Relaxed surfaces of La4SrBa3V8O24 (P4/mmm)

Miller indices refer to the conventional cell with roughly a = 7.9 Å, c = 7.7 Å. A slab's termination, or an adsorbate's site, needn't be the most stable one. Unless it was free, the lattice is the bulk crystal's, which may come from another functional.

A (001) slab (6 Ba, 8 La, 48 O, 2 Sr and 16 V atoms, net moment 0.1 μB), relaxed in r2SCAN with the first 36 atoms held:
80
Lattice="7.8095 0 0 0 7.8369 0 0 0 29.5392" pbc="T T F"
O 5.804 5.885 11.842
O 1.874 1.952 11.853
O 5.957 1.952 11.891
La 0.011 3.935 11.872
La 3.916 3.947 11.872
O 2.028 5.885 11.903
La 0.011 7.825 11.872
La 3.916 7.807 11.872
O 0.003 5.889 13.65
O 3.865 1.951 13.656
O 1.959 3.92 13.685
O 5.877 3.918 13.713
O 1.946 7.835 13.694
O 5.896 7.835 13.73
O 0.063 1.933 13.791
V 1.945 1.948 13.795
V 5.887 1.948 13.819
V 1.958 5.889 13.842
O 3.931 5.884 13.75
V 5.878 5.889 13.821
O 1.901 5.913 15.697
Sr 0.017 0.041 15.771
Ba 3.921 0.015 15.771
O 1.976 1.93 15.776
O 5.867 1.93 15.766
Ba 0.017 3.904 15.771
Ba 3.921 3.902 15.771
O 5.942 5.913 15.845
V 1.955 1.948 17.723
V 5.898 1.948 17.747
V 1.965 5.889 17.721
V 5.885 5.889 17.7
O 7.779 1.933 17.751
O 1.965 3.918 17.829
O 3.912 5.884 17.792
O 5.884 3.92 17.857
O 1.954 1.911 7.929
Ba 3.877 0.01 7.999
O 5.876 1.912 7.971
Ba 0.043 3.868 7.989
Ba 3.88 3.884 8.033
O 1.875 5.924 7.962
O 5.959 5.927 8.072
Sr 0.056 7.823 8.239
O 0.054 1.844 9.942
V 1.953 1.948 9.908
V 5.876 1.947 9.888
V 1.96 5.873 9.903
V 5.869 5.878 9.889
O 5.761 0.01 10.043
O 3.866 2.054 10.022
O 1.861 3.938 9.992
O 5.979 3.903 10.013
O 3.941 5.754 9.953
O 2.057 7.811 10.019
O 7.797 5.999 10.1
O 1.941 7.835 17.806
O 3.979 1.95 17.918
O 0.023 5.888 17.912
O 5.898 7.833 17.86
O 1.844 1.944 19.638
O 6.004 1.962 19.714
La 3.936 3.935 19.739
O 2.061 5.899 19.659
O 5.797 5.876 19.683
La 0.017 7.819 19.744
La 0.014 3.937 19.751
La 3.937 7.821 19.757
O 1.977 3.929 21.345
O 3.847 1.962 21.425
O 1.979 7.829 21.377
V 1.939 1.958 21.461
O 0.096 5.876 21.484
V 2.007 5.881 21.474
O 5.876 0.005 21.569
O 0.115 1.962 21.63
V 5.892 1.961 21.554
O 5.879 3.914 21.573
O 3.844 5.875 21.624
V 5.882 5.876 21.596

A (101) slab (6 Ba, 8 La, 48 O, 2 Sr and 16 V atoms, net moment 0.7 μB), relaxed in r2SCAN with the first 32 atoms held:
80
Lattice="7.8369 0 0 0 11.0277 0 0 0 26.8724" pbc="T T F"
V 1.948 2.762 12.019
V 5.889 2.754 12.024
La 3.935 5.505 12.028
La 7.825 5.505 12.028
V 1.948 8.249 12.038
O 3.918 8.181 11.956
O 7.835 8.179 11.981
V 5.889 8.257 12.033
Ba 0.015 11.019 12.028
Ba 3.902 11.019 12.028
O 3.918 2.829 12.1
O 7.835 2.831 12.076
O 1.952 4.174 13.332
O 5.889 6.767 13.28
O 1.933 6.825 13.422
O 1.93 9.64 13.4
O 5.884 1.427 13.451
O 5.885 4.101 13.476
O 5.913 9.642 13.509
O 1.951 1.447 13.564
O 3.92 5.409 14.687
O 7.835 5.424 14.685
La 3.947 2.744 14.789
La 7.807 2.744 14.789
V 1.948 5.497 14.755
V 5.889 5.521 14.798
Sr 0.041 8.258 14.789
Ba 3.904 8.258 14.789
V 1.948 11.018 14.823
V 5.889 10.994 14.78
O 3.92 0.079 14.891
O 7.835 0.063 14.894
O 1.804 1.423 8.067
O 6.006 4.161 8.111
O 5.839 9.394 8.198
O 1.961 7.288 8.304
Ba 3.904 2.773 9.091
V 1.987 0.202 9.231
O 3.825 10.886 9.172
O 7.822 10.864 9.235
Sr 0.021 2.757 9.328
V 5.899 5.365 9.293
O 3.951 5.61 9.321
V 1.961 5.702 9.294
La 0.043 8.283 9.327
La 3.882 8.29 9.348
V 5.938 10.785 9.288
O 0.007 5.659 9.391
O 5.886 1.449 10.251
O 5.879 7.094 10.291
O 1.945 9.455 10.341
O 1.938 4.042 10.445
O 1.929 1.296 10.714
O 5.89 4.344 10.823
O 5.849 9.733 10.766
O 1.988 6.68 10.904
O 5.884 1.473 15.945
O 1.954 3.894 15.992
O 1.913 9.54 16.028
O 5.93 6.965 16.057
O 5.883 4.134 16.299
O 5.876 9.823 16.432
O 1.954 6.792 16.5
O 1.96 1.113 16.603
O 3.923 2.601 17.444
V 5.878 2.487 17.515
O 7.835 2.599 17.451
V 1.959 2.843 17.503
V 5.887 8.078 17.512
O 7.818 8.394 17.512
V 1.946 8.484 17.483
La 3.948 10.966 17.504
La 7.809 10.964 17.497
O 3.938 8.395 17.551
Ba 3.94 5.465 17.667
Ba 7.817 5.462 17.67
O 5.873 0.924 18.54
O 1.954 9.859 18.615
O 1.966 3.949 18.783
O 5.884 6.936 18.774

A (112) slab (12 Ba, 16 La, 96 O, 4 Sr and 32 V atoms, net moment 2 μB), relaxed in r2SCAN with the first 52 atoms held:
160
Lattice="11.0637 0 0 -0.0467 13.5287 0 0 0 28.66" pbc="T T F"
O 2.69 13.472 11.99
O 8.195 13.459 11.985
O 1.394 2.143 12.619
O 4.169 2.119 12.593
O 9.718 2.159 12.573
O 6.901 2.152 12.667
O 1.349 9.046 12.845
O 6.901 9.05 12.819
O 4.087 9.052 12.887
O 9.663 9.07 12.882
V 2.789 1.099 13.548
V 8.288 1.084 13.53
Ba 2.753 4.479 13.524
Ba 8.306 4.462 13.536
O 11.036 4.487 13.525
V 8.297 7.851 13.533
La 8.284 11.226 13.537
O 0.025 11.251 13.482
La 2.719 11.253 13.518
O 5.565 11.28 13.475
O 5.507 4.454 13.633
V 2.729 7.862 13.556
O 4.13 13.426 14.214
O 9.644 13.421 14.241
O 1.39 6.784 14.322
O 1.347 13.435 14.276
O 6.829 13.456 14.311
O 4.136 6.797 14.443
O 6.919 6.767 14.384
O 9.688 6.791 14.391
Ba -0.004 2.22 15.118
O 2.847 2.187 15.05
Sr 5.569 2.187 15.141
O 8.289 2.229 15.105
V -0.001 5.61 15.115
V 5.53 5.57 15.115
La -0.024 8.982 15.119
La 5.536 8.959 15.136
V -0.024 12.346 15.131
V 5.512 12.361 15.089
O 2.682 8.938 15.173
O 8.242 8.951 15.178
O 9.674 11.127 15.781
O 4.159 11.167 15.761
O 6.898 11.151 15.807
O 1.342 11.16 15.856
O 1.388 4.529 16.007
O 6.901 4.526 16.033
O 4.15 4.549 16.07
O 9.638 4.532 16.075
O 5.576 6.73 16.67
O 0.052 6.759 16.664
O 10.958 2.222 7.649
O 0.098 8.776 7.621
O 5.578 8.902 7.615
O 5.444 2.23 7.674
Ba 0.023 11.155 8.631
V 5.491 7.743 8.822
O 2.918 11.293 8.834
V 0.019 1.089 8.894
V 5.565 1.09 8.908
O 2.493 4.023 8.942
O 8.06 4.064 8.947
La 0.125 4.366 8.898
La 5.693 4.381 8.922
V -0.017 7.715 8.912
Sr 5.515 11.067 8.851
O 8.323 11.274 8.852
O 4.185 6.543 9.159
O 9.721 6.569 9.177
O 1.36 6.619 9.344
O 6.884 6.635 9.334
O 6.916 0.026 9.43
O 1.411 0.062 9.404
O 9.688 0.143 9.594
O 4.163 0.208 9.683
O 0.132 2.304 10.246
V 2.741 5.527 10.216
V 8.299 5.557 10.244
V 2.762 12.339 10.214
V 8.27 12.331 10.211
O 5.736 2.31 10.265
O 5.467 8.915 10.277
O 11.012 8.88 10.343
Ba 2.739 8.951 10.344
Ba 8.246 8.956 10.346
La 2.768 2.248 10.493
La 8.312 2.28 10.495
O 4.159 4.374 11.026
O 9.703 4.419 11
O 1.363 11.349 11.099
O 6.838 11.304 11.096
O 1.304 4.515 11.161
O 6.866 4.489 11.191
O 4.134 11.329 11.208
O 9.648 11.353 11.198
O 2.776 6.76 11.835
O 8.399 6.776 11.864
V -0.022 10.113 11.934
V 0.012 3.373 11.958
V 5.541 3.362 12.012
Ba 5.51 6.717 11.982
V 5.504 10.1 11.959
La -0.018 13.383 12.044
La 5.488 13.388 12.043
Sr 0.014 6.699 12.061
La 2.791 6.842 16.625
La 8.285 6.83 16.622
Ba 2.724 13.503 16.649
V 2.765 3.316 16.663
V 8.274 3.335 16.698
V 2.768 10.089 16.721
V 8.285 10.079 16.722
Ba 8.266 13.517 16.658
O 5.431 13.478 16.783
O 10.978 13.417 16.933
O 4.187 8.888 17.405
O 9.671 8.918 17.414
O 1.429 2.172 17.505
O 6.922 2.231 17.471
O 1.436 8.897 17.541
O 4.136 2.304 17.631
O 6.917 8.845 17.588
O 9.639 2.322 17.696
Sr -0.04 11.134 18.113
La -0.015 4.421 18.167
La 5.523 4.445 18.154
Ba 5.553 11.251 18.299
V 5.543 1.163 18.417
O 2.56 4.391 18.396
O 8.138 4.418 18.412
V -0.007 7.88 18.418
O 8.398 11.297 18.38
V 0.001 1.132 18.482
V 5.496 7.9 18.483
O 2.718 11.282 18.457
O 4.101 6.509 18.935
O 9.647 6.587 19.066
O 6.949 0.059 19.269
O 6.849 6.619 19.275
O 4.093 0.069 19.422
O 1.341 6.642 19.408
O 1.397 0.011 19.468
O 9.649 0.192 19.558
O 5.776 2.621 19.731
O 0.291 2.664 19.742
La 8.138 2.349 19.765
La 2.617 2.354 19.77
V 2.723 5.603 19.771
V 8.261 5.621 19.769
O 5.348 8.924 19.83
O 10.986 9.18 19.773
V 2.716 12.5 19.754
V 8.297 12.517 19.783
Ba 2.533 9.105 20.146
Ba 8.394 9.101 20.05
O 2.928 4.444 20.992
O 8.393 4.48 21.009
O 8.068 11.504 21.084
O 2.744 11.596 21.14

A (211) slab (12 Ba, 16 La, 96 O, 4 Sr and 32 V atoms, net moment 2 μB), relaxed in r2SCAN with the first 56 atoms held:
160
Lattice="11.055 0 0 0.0641 13.5287 0 0 0 28.5825" pbc="T T F"
O 5.565 2.207 11.945
Sr 2.827 2.292 11.944
La 8.337 2.278 11.934
La 2.85 9.049 11.939
O 10.976 2.369 12.011
V 2.788 5.647 11.952
O 6.943 0.051 12.642
O 1.484 0.032 12.654
O 9.794 6.71 12.707
O 4.324 13.48 12.656
O 9.622 0.081 12.764
O 1.421 6.735 12.803
O 6.94 6.803 12.826
O 4.107 6.855 12.788
O 8.469 4.438 13.449
V 5.571 1.134 13.49
V 0.04 1.154 13.522
La 0.04 4.519 13.518
Ba 5.565 4.517 13.517
O 2.772 4.557 13.485
V 0.058 7.89 13.53
V 5.614 7.897 13.526
O 2.9 11.245 13.506
Ba 0.069 11.28 13.516
La 5.586 11.272 13.511
O 8.249 11.351 13.631
O 7.046 2.197 14.259
O 1.355 2.338 14.337
O 4.16 2.254 14.316
O 1.53 8.969 14.281
O 9.727 9.02 14.301
O 4.244 9.059 14.258
O 9.696 2.256 14.389
O 6.889 9.098 14.388
O 5.733 13.477 15.004
Ba 2.805 0.026 15.124
La 8.342 0.034 15.13
O 11.04 0.07 15.14
V 2.8 3.404 15.102
V 8.331 3.423 15.124
O 0.066 6.721 15.135
La 2.838 6.792 15.125
Sr 8.383 6.806 15.135
V 2.851 10.167 15.128
V 8.343 10.161 15.142
O 5.477 6.882 15.201
O 7.04 4.545 15.845
O 9.816 4.465 15.847
O 1.444 4.565 15.833
O 4.295 11.224 15.898
O 4.122 4.595 15.955
O 6.977 11.248 15.994
O 1.44 11.316 16.016
O 9.663 11.369 15.978
O 2.969 8.952 16.64
O 8.327 9.07 16.675
O 8.337 0.067 7.592
O 2.579 0.005 7.707
O 8.256 6.705 7.687
O 3.888 7.004 7.993
O 1.263 6.805 8.394
Ba 2.751 4.627 8.456
O 5.868 4.484 8.797
O 10.874 4.5 8.84
V 2.663 7.808 8.828
V 8.342 7.939 8.85
Sr 8.319 11.365 8.812
O 10.939 11.359 8.838
V 8.317 1.133 8.867
V 2.808 1.163 8.917
La 8.287 4.62 8.949
La 3.007 11.319 8.916
O 5.438 11.673 8.973
O 1.604 9.332 9.223
O 4.234 2.159 9.276
O 7.054 9.116 9.272
O 9.829 8.866 9.396
O 9.63 2.227 9.474
O 1.464 2.252 9.508
O 6.937 2.098 9.578
O 4.119 9.22 9.59
V 0.098 10.198 10.084
V 5.538 3.421 10.189
V 0.05 3.454 10.194
Ba 5.492 6.836 10.188
O 8.405 6.729 10.281
V 5.571 10.223 10.278
Ba 0.081 13.52 10.319
O 3.034 13.506 10.3
O 8.3 13.467 10.266
La 0.072 6.76 10.392
O 2.709 6.989 10.493
La 5.659 13.512 10.481
O 4.127 4.482 10.975
O 1.552 11.259 11.006
O 7.066 4.417 11.105
O 9.656 4.47 11.082
O 1.313 4.586 11.121
O 9.715 11.225 11.156
O 4.196 11.287 11.243
O 6.938 11.332 11.198
O 0.267 8.927 11.717
O 5.576 9.076 11.934
Ba 8.379 9.054 11.947
V 8.331 5.652 12.003
V 2.846 12.424 11.981
V 8.381 12.357 11.967
La 0.016 2.246 16.564
La 5.629 8.995 16.615
Ba 5.557 2.198 16.681
O 8.381 2.238 16.743
V 0.045 5.658 16.71
V 5.607 5.67 16.653
Ba 0.053 8.958 16.654
V 0.104 12.428 16.675
V 5.59 12.438 16.708
O 2.644 2.381 16.86
O 9.735 0.025 17.419
O 4.174 0.005 17.523
O 1.244 0.215 17.543
O 1.489 6.723 17.537
O 4.223 6.792 17.518
O 6.828 6.869 17.546
O 7.065 13.46 17.498
O 9.679 6.777 17.649
La 2.821 4.533 18.158
Sr 2.899 11.32 18.175
La 8.329 11.323 18.183
O 0.191 4.382 18.316
Ba 8.373 4.511 18.343
V 8.347 1.029 18.411
O 5.499 4.531 18.364
V 2.851 7.782 18.399
O 5.495 11.285 18.416
V 2.785 1.117 18.501
V 8.314 7.85 18.484
O 0.071 11.414 18.513
O 7.006 9.26 18.978
O 9.83 2.118 19.153
O 4.145 2.327 19.271
O 1.569 9.012 19.288
O 6.935 2.192 19.397
O 4.305 8.838 19.358
O 9.674 9.104 19.356
La 0.07 -0.001 19.65
O 1.45 2.225 19.589
O 2.991 6.271 19.743
V 0.117 9.953 19.677
O 8.641 13.12 19.699
O 2.636 13.248 19.748
V 0.053 3.271 19.787
V 5.614 3.312 19.79
La 5.485 6.58 19.773
V 5.561 10.044 19.787
O 7.998 6.763 19.869
Ba 0.103 6.64 20.066
Ba 5.513 13.408 20.07
O 5.647 4.497 21.003
O 10.759 4.306 21.054
O 5.647 11.006 21.143
